Relaxed structures from a DFT study of a free-standing (101) film of 2 cation layers cut from tetragonal (P42/nmc) HfO2; indexed on a 3.6 × 3.6 × 5.2 Å cell, with 4 × (O replaced by 2 F) on each face per 45 Å² cell

They can include metastable forms, forms that only their symmetry keeps from distorting, and reference structures, such as a clean host or a free molecule. Many lattices were held, and may come from another functional. Learned potentials proposed many of the starting structures, and made any amorphous part.

A film (16 F, 8 Hf and 8 O atoms), relaxed in r2SCAN+rVV10:
32
Lattice="7.1306 0 0 3.5653 6.2695 0 0 0 22.7" pbc="T T F"
F 1.588 1.503 7.016
F 6.827 3.852 7.694
F 5.909 0.907 7.944
F 3.79 2.426 8.329
Hf 1.957 1.486 8.83
F 4.427 5.822 8.808
O 3.469 0.156 9.239
O 9.013 3.601 9.275
Hf 7.165 4.443 9.472
Hf 5.192 1.448 9.602
F 7.325 1.85 9.891
O 5.398 3.525 9.958
Hf 3.556 4.434 10.104
O 9.288 5.948 10.565
F 3.377 2.171 10.751
F 4.969 5.86 11.17
F 7.505 4.302 11.53
F 5.534 1.719 11.949
O 3.187 4.213 12.134
Hf 8.92 5.727 12.595
O 3.513 0.367 12.743
F 1.586 2.04 12.81
Hf 3.719 2.444 13.098
Hf 5.311 5.719 13.229
O 7.027 0.29 13.426
O 5.441 3.737 13.46
Hf 6.954 2.406 13.87
F 8.049 4.339 13.891
F 5.121 1.468 14.372
F 3.002 2.987 14.755
F 2.084 0.039 15.007
F 7.323 2.39 15.684
